Relaxed point defects in SrBaTa2O7 (Immm)

Each is one defect in a periodic cell, named by the atoms that it adds and removes. Nearby atoms may have rearranged, and its site needn't be the most stable one. Unless it was free, the lattice is the bulk crystal's, which may come from another functional.

Ba in place of one O atom (Ba9O55Sr8Ta16, charge +3, atomic moments summing to 0.4 μB), loosely relaxed in r2SCAN:
88
Lattice="1.9965 -3.9189 -10.148 7.9858 7.8378 0 7.9858 -7.8378 0" pbc="T T T"
O 9.994 -1.72 -10.144
O 13.946 -1.65 -10.131
O 5.918 -3.904 -8.549
O 9.983 -3.924 -8.503
O 13.968 -3.925 -8.541
O 10.05 3.933 -8.498
O 11.972 -5.876 -8.325
O 7.963 -5.827 -8.257
O 8.013 -2.019 -8.342
O 11.97 -1.99 -8.29
O 15.944 -2.008 -8.338
O 11.977 1.933 -8.347
O 10.061 -7.863 -8.172
Ta 6.13 -2 -8.163
O 5.903 -0.035 -8.155
O 8.004 2.013 -8.241
Ta 9.835 -9.838 -8.146
Ta 5.958 -5.873 -8.08
Ta 9.936 -5.838 -8.126
Ta 14.022 -5.839 -8.146
Ta 10.032 -1.963 -8.058
Ta 13.917 -1.955 -8.087
Ta 10.011 1.956 -8.066
O 9.968 -0.01 -7.876
O 13.981 -0.003 -7.863
Ba 4.001 -0.025 -6.381
O 10.039 -5.763 -6.256
O 5.939 -5.49 -6.271
O 13.967 -2.36 -6.274
O 2.171 -2.104 -6.313
O 5.814 -2.13 -6.331
O 5.92 2.076 -6.274
O 10.035 2.329 -6.25
O 9.982 -2.345 -6.249
Ba 7.981 -3.963 -5.427
Ba 7.979 3.87 -5.434
Ba 3.988 -3.938 -5.291
Ba 11.981 -3.932 -5.344
Ba 10.014 0.008 -4.856
Ba 13.948 -0.023 -4.903
Ba 9.736 -7.818 -4.197
Ba 6.233 0.005 -4.18
O 4.02 1.562 -3.955
O 7.796 -6.125 -3.908
O 8.115 -1.746 -3.94
O 15.869 -1.748 -3.939
O 3.977 -1.569 -3.943
O 11.975 -1.603 -3.946
O 12.023 1.588 -3.895
O 8.116 1.73 -3.904
O 3.994 -3.928 -2.276
O 11.962 -3.926 -2.277
O 9.964 -5.981 -2.054
Ta 7.928 -5.881 -2.068
O 8 -3.934 -2.117
Ta 3.992 -1.969 -2.117
Ta 8.042 -1.987 -2.093
Ta 11.981 -1.938 -2.126
Ta 3.986 1.949 -2.125
Ta 11.989 1.925 -2.076
Ta 8.052 1.966 -2.051
O 7.995 3.91 -2.14
Ta 7.933 5.851 -2.093
O 6.005 -1.919 -1.998
O 13.957 -1.96 -1.891
O 1.981 -1.904 -1.934
O 5.995 1.907 -1.919
O 10 -1.934 -1.836
O 10.009 1.915 -1.839
O 7.985 -7.857 -1.734
O 5.986 -5.894 -1.734
O 4.01 -0.012 -1.679
O 7.957 -0.007 -1.742
O 11.99 -0.007 -1.616
Sr 5.968 -3.893 -0.052
Sr 9.994 -3.885 -0.074
Sr 6.008 -0.063 -0.067
Sr 1.985 -0.004 -0.073
Sr 5.995 3.914 -0.077
Sr 9.984 3.942 -0.062
O 8.17 -5.724 0
O 4.031 -2.228 -0.034
O 12.03 -2.214 -0.037
O 7.924 -2.142 -0.039
Sr 13.974 -0.082 -0.041
Sr 9.977 -0.017 -0.022
O 3.87 2.17 -0.048
O 7.94 5.642 -0.002

Sr in place of one O atom (Ba8O55Sr9Ta16, charge +2), loosely relaxed in r2SCAN:
88
Lattice="1.9965 -3.9189 -10.148 7.9858 7.8378 0 7.9858 -7.8378 0" pbc="T T T"
O 13.961 -1.672 -10.14
O 9.949 1.716 -10.145
O 5.927 -3.901 -8.529
O 9.961 -3.925 -8.513
O 14 -3.925 -8.529
O 10.026 3.931 -8.478
O 11.975 -5.866 -8.29
O 11.974 -1.971 -8.299
O 7.99 -1.928 -8.327
O 15.968 -1.883 -8.313
O 11.975 1.963 -8.34
O 7.961 -5.83 -8.248
O 8.007 1.996 -8.241
Ta 9.937 -9.862 -8.126
O 10.062 -7.83 -8.13
Ta 5.959 -5.892 -8.075
Ta 9.936 -5.868 -8.109
Ta 14.023 -5.866 -8.126
Ta 6.04 -2.015 -8.142
Ta 10.008 -1.99 -8.067
Ta 13.957 -1.973 -8.089
O 5.893 -0.007 -8.111
Ta 10.013 1.927 -8.061
O 10 -0.01 -7.87
O 13.941 0.005 -7.861
Sr 3.992 -0.048 -6.521
O 5.94 -5.485 -6.265
O 13.972 -2.363 -6.266
O 5.762 -2.063 -6.294
O 2.218 -2.046 -6.274
O 5.91 2.06 -6.252
O 10.057 -5.768 -6.238
O 9.983 -2.357 -6.248
O 10.03 2.33 -6.247
Ba 7.981 -3.954 -5.412
Ba 7.982 3.876 -5.418
Ba 11.985 -3.954 -5.34
Ba 3.988 -3.915 -5.286
Ba 10.018 -0.008 -4.857
Ba 13.938 -0.024 -4.892
Ba 9.783 -7.819 -4.282
Ba 6.197 0.005 -4.284
O 4.016 1.542 -3.967
O 7.817 -6.151 -3.932
O 8.1 -1.725 -3.941
O 15.88 -1.733 -3.938
O 3.983 -1.552 -3.941
O 11.98 -1.607 -3.937
O 12.003 1.584 -3.906
O 8.113 1.702 -3.919
O 3.988 -3.923 -2.283
O 11.966 -3.933 -2.297
O 8.002 -3.934 -2.165
O 7.989 3.907 -2.167
Ta 7.938 -5.888 -2.085
Ta 3.993 -1.963 -2.113
Ta 8.032 -1.982 -2.089
Ta 11.979 -1.952 -2.113
Ta 3.994 1.936 -2.131
Ta 11.984 1.926 -2.085
Ta 8.037 1.953 -2.065
Ta 7.944 5.852 -2.089
O 9.967 -5.974 -2.036
O 6.003 -1.918 -1.982
O 13.96 -1.96 -1.875
O 1.983 -1.914 -1.932
O 5.999 1.9 -1.944
O 5.979 -5.892 -1.793
O 9.998 -1.936 -1.847
O 10.002 1.921 -1.841
O 7.975 -7.859 -1.724
O 4.003 -0.013 -1.655
O 7.974 -0.009 -1.717
O 11.988 -0.008 -1.62
Sr 1.981 0.006 -0.069
Sr 5.998 -0.045 -0.062
O 3.933 2.189 -0.068
O 8.08 -5.712 -0.029
Sr 5.991 -3.924 -0.019
Sr 9.99 -3.932 -0.05
O 4.029 -2.231 -0.027
O 7.936 -2.159 -0.035
O 12.013 -2.215 -0.028
Sr 13.981 -0.055 -0.038
Sr 9.984 -0.032 -0.01
O 7.988 2.198 -0.008
Sr 5.981 3.894 -0.042
Sr 9.987 3.92 -0.032

Sr in place of one O atom (Ba8O55Sr9Ta16, charge +4), loosely relaxed in r2SCAN:
88
Lattice="1.9965 -3.9189 -10.148 7.9858 7.8378 0 7.9858 -7.8378 0" pbc="T T T"
Sr 15.943 -4 -10.143
O 14.061 -1.764 -10.114
O 9.983 -1.679 -10.121
Sr 7.998 0.013 -10.142
Sr 11.974 0.019 -10.077
O 9.914 1.872 -10.061
O 9.968 -3.929 -8.553
Ta 9.984 -9.692 -8.372
O 11.963 -5.867 -8.406
O 5.962 -3.899 -8.415
O 14.01 -3.912 -8.432
O 8.005 -5.891 -8.321
O 7.992 -1.972 -8.323
O 11.97 -1.996 -8.296
O 9.983 4.043 -8.304
O 3.956 -1.973 -8.151
O 11.982 2.05 -8.196
Ta 6.046 -5.885 -8.083
Ta 9.984 -5.863 -8.085
Ta 13.918 -5.887 -8.107
Ta 9.979 -1.992 -8.062
O 16.019 -1.957 -8.123
Ta 6.038 -1.934 -8.088
Ta 13.931 -1.946 -8.074
O 6 0.012 -8.089
O 7.975 2.05 -8.133
O 13.924 0.012 -8.01
Ta 9.978 1.96 -8.02
O 9.991 0.024 -7.867
O 10.008 -7.87 -7.694
O 13.829 -5.652 -6.256
O 10.001 -5.482 -6.275
O 6.106 -5.61 -6.237
O 9.97 -2.303 -6.241
O 6.064 -2.15 -6.24
O 13.907 -2.21 -6.228
O 9.987 2.424 -6.181
Ba 4.209 -3.964 -5.904
Ba 7.754 3.832 -5.876
Ba 8.001 -3.858 -5.345
Ba 11.955 -3.886 -5.33
Ba 10.032 -7.73 -4.84
Ba 9.981 0.032 -4.839
Ba 13.96 -0.008 -4.783
Ba 5.994 0.02 -4.702
O 8.012 -6.251 -4.015
O 3.703 -1.951 -3.972
O 11.962 -6.199 -3.937
O 16.24 -1.882 -3.943
O 11.938 -1.561 -3.95
O 8.033 -1.548 -3.913
O 8.102 1.913 -3.866
O 11.877 1.888 -3.903
Sr 9.971 3.816 -3.591
O 7.972 -3.921 -2.347
Ta 8.006 -5.884 -2.23
O 11.979 -3.897 -2.24
Ta 8.011 -1.956 -2.105
Ta 4.007 -1.927 -2.106
Ta 11.977 -1.929 -2.14
Ta 3.971 1.972 -2.111
Ta 7.97 5.928 -2.085
O 3.97 -3.914 -2.006
O 5.974 -1.891 -1.997
O 13.992 -1.855 -2.016
Ta 7.93 1.927 -1.989
Ta 12.04 1.92 -2.038
O 8.006 3.957 -1.991
O 6.031 -5.935 -1.912
O 9.958 -5.873 -1.918
O 9.991 -1.933 -1.856
O 5.967 1.915 -1.879
O 1.989 -2.021 -1.801
O 3.949 -0.007 -1.761
O 9.996 2.016 -1.83
O 8.031 -7.805 -1.663
O 11.966 0.016 -1.671
O 7.985 0.01 -1.622
Sr 5.898 -3.847 -0.107
Sr 10.082 -3.844 -0.099
O 7.987 -5.48 -0.028
O 7.94 -2.306 -0.036
O 4.007 -2.093 -0.004
O 12.088 -2.145 -0.041
Sr 2.05 -0.06 -0.008
Sr 5.949 -0.017 -0.002
Sr 9.994 0.029 -0.007
O 3.932 2.148 -0.03

Sr in place of one O atom (Ba8O55Sr9Ta16, charge +3, atomic moments summing to 0.4 μB), loosely relaxed in r2SCAN:
88
Lattice="1.9965 -3.9189 -10.148 7.9858 7.8378 0 7.9858 -7.8378 0" pbc="T T T"
O 9.975 -1.733 -10.133
O 13.962 -1.662 -10.12
O 9.937 1.737 -10.14
O 5.925 -3.897 -8.514
O 9.956 -3.931 -8.481
O 13.994 -3.932 -8.516
O 10.04 3.941 -8.46
O 11.972 -5.835 -8.316
O 7.991 -1.987 -8.296
O 11.971 -2.014 -8.286
O 15.965 -1.971 -8.293
O 11.977 1.944 -8.334
O 10.179 -7.86 -8.183
O 7.97 -5.866 -8.238
Ta 6.095 -1.979 -8.156
O 5.778 -0.033 -8.164
O 7.997 1.976 -8.224
Ta 9.869 -9.817 -8.14
Ta 5.961 -5.871 -8.072
Ta 9.948 -5.848 -8.13
Ta 14.009 -5.849 -8.148
Ta 10.025 -1.963 -8.054
Ta 13.923 -1.952 -8.079
Ta 10.01 1.955 -8.06
O 9.994 -0.011 -7.863
O 13.951 -0.003 -7.847
Sr 3.996 0.022 -6.474
O 10.08 -5.832 -6.253
O 5.946 -5.487 -6.26
O 13.965 -2.363 -6.264
O 2.272 -1.999 -6.314
O 5.721 -2.03 -6.327
O 5.88 2.003 -6.269
O 9.985 -2.349 -6.242
O 10.027 2.328 -6.241
Ba 7.992 -3.973 -5.436
Ba 11.98 -3.948 -5.352
Ba 7.97 3.855 -5.446
Ba 3.987 -3.913 -5.306
Ba 13.954 -0.022 -4.883
Ba 10.011 0.005 -4.845
Ba 9.77 -7.832 -4.271
Ba 6.204 -0.016 -4.271
O 4.019 1.538 -3.967
O 7.82 -6.135 -3.921
O 15.89 -1.762 -3.944
O 8.103 -1.749 -3.946
O 3.978 -1.554 -3.938
O 11.974 -1.606 -3.947
O 12.013 1.595 -3.896
O 8.099 1.721 -3.907
O 4.004 -3.925 -2.257
O 11.973 -3.931 -2.285
Ta 7.939 -5.889 -2.081
O 7.99 -3.936 -2.129
Ta 3.993 -1.962 -2.117
Ta 8.035 -1.983 -2.099
Ta 11.982 -1.94 -2.128
Ta 3.987 1.939 -2.137
Ta 11.987 1.925 -2.079
Ta 8.041 1.955 -2.057
O 7.98 3.906 -2.12
Ta 7.942 5.854 -2.098
O 9.968 -5.974 -2.048
O 6.003 -1.909 -1.992
O 13.96 -1.95 -1.895
O 1.982 -1.916 -1.926
O 5.994 1.894 -1.926
O 5.988 -5.904 -1.757
O 9.999 -1.94 -1.841
O 10.005 1.925 -1.832
O 7.989 -7.86 -1.733
O 3.998 -0.012 -1.663
O 7.97 -0.011 -1.729
O 11.985 -0.008 -1.616
Sr 5.968 -3.895 -0.074
Sr 9.993 -3.893 -0.083
Sr 6.001 -0.053 -0.058
Sr 1.982 -0.008 -0.058
Sr 6 3.914 -0.098
Sr 9.983 3.938 -0.053
O 8.146 -5.724 -0.003
O 4.033 -2.218 -0.021
O 7.923 -2.152 -0.037
O 12.032 -2.218 -0.035
Sr 13.98 -0.071 -0.035
Sr 9.978 -0.011 -0.013
O 3.896 2.176 -0.049

Sr in place of one Ta atom (Ba8O56Sr9Ta15, charge -3), loosely relaxed in r2SCAN:
88
Lattice="1.9965 -3.9189 -10.148 7.9858 7.8378 0 7.9858 -7.8378 0" pbc="T T T"
Sr 11.964 -7.879 -10.092
O 10.017 -6.198 -10.146
Sr 3.996 -3.869 -10.14
Sr 15.966 -3.868 -10.126
Sr 8 0.002 -10.122
Sr 11.97 -0.012 -10.146
Sr 8.022 -7.87 -10.015
O 9.988 3.709 -8.772
O 6.022 -3.925 -8.58
O 9.989 -3.875 -8.609
O 13.901 -3.935 -8.571
O 4.203 -1.957 -8.481
O 11.942 -1.97 -8.353
O 15.766 -2.017 -8.442
O 11.976 -5.864 -8.255
O 7.976 -5.785 -8.301
O 8.022 -1.997 -8.335
O 11.995 1.946 -8.301
O 7.968 1.969 -8.32
Ta 13.976 -5.852 -8.071
Ta 5.994 -5.843 -8.074
Ta 6.018 -1.975 -8.063
Ta 9.984 -1.987 -8.066
Ta 13.946 -1.977 -8.057
Ta 9.99 1.977 -8.084
Ta 9.986 -5.838 -7.978
O 6.056 0.008 -7.852
O 9.963 -0.028 -7.913
O 13.959 0.011 -7.863
Sr 9.997 -9.897 -7.745
O 9.86 -7.628 -7.582
O 5.99 -5.494 -6.252
O 9.985 2.306 -6.256
O 13.97 -5.498 -6.249
O 9.994 -5.308 -6.192
O 6.004 -2.331 -6.236
O 9.991 -2.313 -6.232
O 13.931 -2.323 -6.229
O 2.005 -2.497 -5.502
Ba 7.966 -3.916 -5.266
Ba 12.003 -3.912 -5.263
Ba 4.005 -3.897 -5.182
Ba 7.974 3.952 -5.205
Ba 6.018 0.031 -4.879
Ba 13.956 0.044 -4.866
Ba 9.985 0.006 -4.839
Ba 9.966 -7.894 -4.708
O 7.943 -6.258 -3.948
O 7.97 -1.554 -3.903
O 11.993 -1.572 -3.901
O 4.168 -1.531 -3.857
O 15.791 -1.546 -3.868
O 4.039 1.576 -3.937
O 8.008 1.554 -3.944
O 11.952 1.559 -3.914
O 8.009 -3.906 -2.437
O 11.978 -3.918 -2.351
O 8.003 3.91 -2.377
O 3.958 -3.916 -2.333
Ta 7.98 -5.879 -2.075
Ta 7.983 -1.968 -2.075
Ta 4.013 -1.945 -2.063
Ta 11.979 -1.948 -2.071
Ta 4.008 1.943 -2.098
Ta 7.99 1.94 -2.107
Ta 11.973 1.945 -2.075
Ta 7.975 5.892 -2.062
O 6.01 1.92 -1.963
O 5.964 -5.908 -1.916
O 10.004 -5.939 -1.944
O 2.001 -1.891 -1.947
O 9.983 -1.938 -1.895
O 9.97 1.901 -1.932
O 6.007 -1.984 -1.803
O 13.954 -1.96 -1.802
O 7.982 -7.84 -1.594
O 4.009 0.001 -1.585
O 7.98 -0.01 -1.613
O 11.975 -0.008 -1.593
O 7.984 -5.454 -0.181
O 4.108 2.284 -0.085
O 7.977 2.27 -0.071
O 11.887 2.277 -0.068
O 8.006 5.435 -0.069
O 3.985 -2.281 -0.012
O 11.93 -2.286 -0.009
Sr 6.013 0.016 -0.006
Sr 9.958 -0.017 -0.014

Sr in place of one Ta atom (Ba8O56Sr9Ta15, charge -2, atomic moments summing to 0.8 μB), relaxed in r2SCAN:
88
Lattice="1.9965 -3.9189 -10.148 7.9858 7.8378 0 7.9858 -7.8378 0" pbc="T T T"
Sr 11.983 -7.871 -10.128
O 9.993 -6.202 -10.145
Sr 15.96 -3.896 -10.126
Sr 8 0.003 -10.117
Sr 11.966 -0.006 -10.135
Sr 8.002 -7.875 -10.041
O 9.997 3.722 -8.78
O 6.017 -3.932 -8.571
O 9.989 -3.872 -8.599
O 13.888 -3.943 -8.554
O 4.204 -1.949 -8.472
O 15.771 -2.036 -8.432
O 11.971 -5.892 -8.272
O 7.976 -5.79 -8.316
O 8.021 -1.998 -8.336
O 11.941 -1.965 -8.338
O 11.998 1.949 -8.285
O 7.969 1.987 -8.286
Ta 6.004 -5.857 -8.079
Ta 13.971 -5.866 -8.066
Ta 6.02 -1.981 -8.056
Ta 9.983 -1.979 -8.063
Ta 13.947 -1.986 -8.051
Ta 9.993 1.995 -8.08
Ta 9.983 -5.842 -8.001
O 6.067 0.001 -7.853
O 9.96 -0.01 -7.901
O 13.965 0.002 -7.876
Sr 10.005 -9.88 -7.789
O 9.834 -7.625 -7.536
O 9.997 2.405 -6.252
O 6.024 -5.523 -6.248
O 13.95 -5.517 -6.236
O 9.993 -5.304 -6.204
O 5.997 -2.347 -6.226
O 9.985 -2.296 -6.23
O 13.949 -2.338 -6.218
O 2.065 -2.445 -5.502
Ba 7.995 -3.89 -5.269
Ba 11.978 -3.886 -5.276
Ba 4.111 -4.008 -5.173
Ba 7.911 3.869 -5.19
Ba 5.984 -0.007 -4.844
Ba 9.982 0.025 -4.843
Ba 13.988 0 -4.836
Ba 9.955 -7.665 -4.729
O 7.931 -6.222 -3.934
O 4.016 -1.579 -3.912
O 7.985 -1.555 -3.904
O 11.975 -1.568 -3.905
O 15.925 -1.569 -3.907
O 7.981 1.542 -3.942
O 11.985 1.535 -3.907
O 4.04 1.606 -3.941
O 8.01 -3.903 -2.4
O 7.996 3.904 -2.39
O 3.971 -3.93 -2.344
O 11.958 -3.915 -2.335
Ta 7.97 -5.873 -2.052
Ta 3.992 -1.954 -2.08
Ta 7.982 -1.96 -2.075
Ta 11.977 -1.945 -2.076
Ta 7.987 1.938 -2.098
Ta 11.969 1.936 -2.062
Ta 4.011 1.952 -2.09
Ta 7.986 5.888 -2.073
O 10 -5.946 -1.95
O 6.006 1.928 -1.96
O 5.965 -5.9 -1.887
O 5.989 -1.969 -1.872
O 13.963 -1.957 -1.87
O 1.998 -1.919 -1.899
O 9.98 -1.928 -1.882
O 9.97 1.894 -1.945
O 7.974 -7.842 -1.614
O 4.012 -0.007 -1.625
O 7.971 -0.009 -1.605
O 11.978 -0.011 -1.586
O 7.995 -5.468 -0.143
O 4.103 2.265 -0.082
O 7.981 2.275 -0.069
O 11.879 2.266 -0.06
O 7.989 5.451 -0.072
O 3.989 -2.28 -0.027
O 11.962 -2.279 -0.008
Sr 2.01 0.044 -0.005
Sr 6.002 0.013 -0.008
Sr 9.957 -0.011 -0.009

Ta in place of one O atom (Ba8O55Sr8Ta17, charge +1), loosely relaxed in r2SCAN:
88
Lattice="1.9965 -3.9189 -10.148 7.9858 7.8378 0 7.9858 -7.8378 0" pbc="T T T"
O 10.086 -9.565 -10.147
Sr 8 -7.848 -10.133
O 10.047 -6.164 -10.118
O 13.914 -6.179 -10.114
O 13.968 -1.657 -10.146
Sr 7.98 -0.005 -10.143
O 5.869 -3.925 -8.556
O 13.972 -3.912 -8.558
O 9.982 -3.909 -8.539
O 10.102 3.909 -8.533
O 7.949 -5.802 -8.304
O 11.976 -1.966 -8.277
O 7.995 -1.924 -8.309
O 15.958 -1.928 -8.308
O 11.977 1.916 -8.298
O 8.021 2.028 -8.304
Ta 9.95 -9.884 -8.116
Ta 5.954 -5.893 -8.062
O 11.977 -5.945 -8.1
Ta 14.05 -5.823 -8.059
Ta 6.017 -2.047 -8.117
Ta 9.989 -1.973 -8.058
Ta 13.966 -1.976 -8.07
Ta 10.016 1.94 -8.053
Ta 9.905 -5.824 -8.045
O 9.97 0 -7.858
O 9.907 -7.83 -7.829
O 6.043 0.006 -7.797
O 13.988 0.001 -7.845
Ta 11.966 -7.962 -7.494
O 2.14 -2.255 -6.262
O 5.854 -2.286 -6.27
O 5.967 -5.492 -6.248
O 9.911 -5.499 -6.214
O 14.045 -5.48 -6.23
O 13.992 -2.354 -6.249
O 9.96 -2.331 -6.232
O 9.997 2.322 -6.234
Ba 3.988 -3.94 -5.263
Ba 7.944 -3.903 -5.327
Ba 11.98 -3.927 -5.344
Ba 8.022 3.921 -5.308
Ba 13.97 -0.015 -4.9
Ba 9.989 -0.01 -4.819
Ba 6.011 0.017 -4.688
Ba 9.985 -7.827 -4.611
O 7.886 -6.218 -3.945
O 4.031 -1.627 -3.887
O 7.975 -1.624 -3.914
O 12.016 -1.605 -3.919
O 15.923 -1.628 -3.919
O 4.044 1.637 -3.934
O 8.024 1.61 -3.898
O 12.002 1.555 -3.887
O 3.961 -3.942 -2.279
O 8.019 3.907 -2.267
O 8.04 -3.929 -2.234
O 11.921 -3.925 -2.235
Ta 7.955 -5.92 -2.123
Ta 4 -1.981 -2.073
Ta 7.977 -1.936 -2.085
Ta 11.997 -1.933 -2.097
Ta 4.017 1.922 -2.111
Ta 8.004 1.94 -2.066
Ta 11.98 1.924 -2.063
Ta 7.972 5.865 -2.089
O 9.976 -6.002 -2.005
O 1.991 -1.907 -1.916
O 9.986 -1.867 -1.934
O 5.988 1.949 -1.856
O 9.989 1.877 -1.859
O 5.995 -5.876 -1.818
O 6.001 -1.979 -1.842
O 13.966 -1.985 -1.839
O 7.945 -7.852 -1.648
O 4.03 -0.011 -1.633
O 7.945 -0.009 -1.603
O 12.019 -0.015 -1.576
Sr 9.982 -3.948 -0.411
Sr 1.987 -0.056 -0.109
O 3.979 -2.261 -0.002
Sr 5.98 -0.008 -0.005
Sr 9.978 -0.042 -0.005
Sr 13.997 -0.016 -0.001
O 3.891 2.213 0
O 7.991 2.254 -0.002
Sr 9.978 3.898 -0.015
O 7.994 5.594 -0.008

Ta in place of one O atom (Ba8O55Sr8Ta17, charge +3), loosely relaxed in r2SCAN:
88
Lattice="1.9965 -3.9189 -10.148 7.9858 7.8378 0 7.9858 -7.8378 0" pbc="T T T"
O 10.097 -9.517 -10.135
O 13.914 -6.15 -10.106
O 5.971 -6.138 -10.132
O 10.048 -6.119 -10.113
O 9.953 -1.719 -10.135
O 13.996 -1.685 -10.122
O 5.888 -1.645 -10.141
O 9.997 1.727 -10.138
O 10.135 -3.953 -8.478
O 13.824 -3.956 -8.509
O 5.891 -3.897 -8.525
O 10.085 3.935 -8.493
Ta 9.874 -9.851 -8.265
O 7.971 -5.759 -8.271
Ta 6.096 -2.008 -8.275
O 11.975 -1.888 -8.285
O 11.977 1.925 -8.267
O 8.003 2.067 -8.276
O 8.02 -2.042 -8.229
O 15.938 -2.039 -8.234
Ta 5.958 -5.906 -8.058
Ta 13.922 -2.002 -8.061
O 11.98 -6.507 -8.047
Ta 9.908 -5.899 -8.027
Ta 14.054 -5.898 -8.037
Ta 10.033 -1.997 -8.043
Ta 10.015 1.928 -8.044
O 9.932 -0.005 -7.88
O 14.027 -0.002 -7.857
O 9.764 -7.837 -7.807
O 6.206 0 -7.761
Ta 3.995 -0.598 -7.238
O 2.66 -1.951 -6.453
O 5.307 -1.976 -6.473
O 5.971 -5.468 -6.246
O 9.972 -5.512 -6.207
O 13.985 -5.483 -6.223
O 9.985 -2.315 -6.22
O 13.968 -2.343 -6.239
O 9.992 2.342 -6.228
Ba 7.994 -3.935 -5.407
Ba 7.965 3.895 -5.355
Ba 11.976 -3.913 -5.322
Ba 3.989 -3.974 -5.239
Ba 13.959 -0.016 -4.903
Ba 9.987 -0.008 -4.803
Ba 6.076 0.102 -4.669
Ba 9.928 -7.76 -4.61
O 7.882 -6.183 -3.963
O 7.925 -1.679 -3.954
O 4.027 1.616 -3.95
O 4.033 -1.571 -3.892
O 12.013 -1.599 -3.923
O 15.958 -1.641 -3.939
O 12.004 1.565 -3.875
O 8.04 1.675 -3.905
Ta 7.953 -5.907 -2.153
O 3.978 -3.92 -2.245
O 8.042 -3.93 -2.205
O 11.922 -3.925 -2.227
O 7.999 3.928 -2.199
Ta 4.003 -1.949 -2.09
Ta 7.979 -1.949 -2.119
Ta 11.988 -1.933 -2.112
Ta 4.007 1.926 -2.147
Ta 11.986 1.935 -2.059
Ta 8.003 1.958 -2.067
Ta 7.973 5.887 -2.103
O 9.973 -5.994 -1.983
O 9.978 -1.876 -1.956
O 1.993 -1.893 -1.918
O 5.977 1.953 -1.872
O 6.005 -5.869 -1.802
O 6.002 -1.969 -1.835
O 13.967 -1.969 -1.849
O 9.989 1.912 -1.836
O 7.955 -0.006 -1.68
O 7.941 -7.83 -1.644
O 4.035 0.013 -1.597
O 12.003 -0.01 -1.597
Sr 9.98 -3.879 -0.324
Sr 1.985 -0.111 -0.101
Sr 9.97 -0.026 -0.064
Sr 5.951 -3.887 -0.014
Sr 6.059 -0.059 -0.022
Sr 13.93 -0.069 -0.013
Sr 9.979 3.908 -0.038
Sr 6.037 3.951 -0.036

Ta in place of one O atom (Ba8O55Sr8Ta17, charge +5), loosely relaxed in r2SCAN:
88
Lattice="1.9965 -3.9189 -10.148 7.9858 7.8378 0 7.9858 -7.8378 0" pbc="T T T"
O 10.035 -9.525 -10.102
O 5.956 -6.106 -10.113
O 10.063 -6.082 -10.137
O 13.892 -6.096 -10.125
O 5.959 -1.667 -10.107
O 9.872 -1.742 -10.094
O 14.07 -1.716 -10.085
O 10.013 1.746 -10.116
O 10.172 -3.95 -8.467
O 5.824 -3.892 -8.481
O 13.79 -3.947 -8.48
O 10.147 3.942 -8.456
Ta 9.799 -9.898 -8.267
O 7.984 -5.807 -8.3
Ta 6.175 -2.06 -8.27
O 11.975 -1.835 -8.309
O 7.99 2.025 -8.304
O 11.977 1.852 -8.215
Ta 9.904 -5.829 -8.062
Ta 14.057 -5.825 -8.07
O 8.009 -2.142 -8.102
O 15.951 -2.119 -8.12
O 10.075 -7.863 -7.968
O 11.982 -6.329 -7.985
Ta 5.955 -5.939 -8.049
Ta 10.064 -1.978 -8.033
Ta 13.893 -1.976 -8.049
Ta 10.014 1.893 -8.042
O 5.908 -0.026 -7.943
O 9.876 -0.023 -7.831
O 14.075 -0.015 -7.818
Ta 3.996 -0.42 -7.217
O 2.728 -1.829 -6.538
O 5.251 -1.845 -6.55
O 6.002 -5.458 -6.256
O 9.917 -5.596 -6.219
O 13.941 -2.352 -6.239
O 10.022 -2.343 -6.224
O 6.063 2.262 -6.223
O 9.965 2.356 -6.246
Ba 11.982 -3.953 -5.361
Ba 8.002 -3.946 -5.368
Ba 3.99 -3.977 -5.306
Ba 7.975 3.891 -5.336
Ba 13.96 -0.015 -4.871
Ba 9.979 -0.02 -4.808
Ba 9.915 -7.787 -4.503
Ba 6.079 0.111 -4.514
O 7.926 -1.686 -3.971
O 12.014 -1.625 -3.954
O 7.904 -6.187 -3.944
O 11.971 -6.201 -3.938
O 15.949 -1.66 -3.939
O 4.028 -1.624 -3.911
O 11.976 1.607 -3.887
O 8.076 1.694 -3.88
O 3.985 -3.922 -2.171
O 8.025 -3.935 -2.18
O 11.944 -3.924 -2.181
Ta 7.946 -5.911 -2.14
Ta 4 -1.956 -2.106
Ta 7.99 -1.952 -2.142
Ta 11.982 -1.932 -2.148
Ta 4 1.937 -2.136
Ta 11.984 1.931 -2.075
Ta 8.018 1.955 -2.05
O 7.983 3.928 -2.139
Ta 7.969 5.892 -2.113
O 9.98 -1.893 -1.986
O 9.971 -5.981 -1.914
O 13.965 -1.95 -1.854
O 1.99 -1.893 -1.936
O 5.999 -1.948 -1.853
O 5.977 1.92 -1.914
O 6.001 -5.89 -1.828
O 9.992 1.926 -1.767
O 7.964 -0.007 -1.696
O 7.953 -7.834 -1.638
O 4.024 0.008 -1.626
O 11.991 -0.007 -1.637
Sr 9.981 -3.86 -0.314
Sr 5.946 -3.864 -0.106
Sr 1.988 -0.151 -0.101
Sr 6.066 -0.069 -0.073
Sr 9.98 -0.065 -0.092
Sr 13.908 -0.073 -0.063
Sr 9.988 3.916 -0.089
Sr 6.03 3.978 -0.122
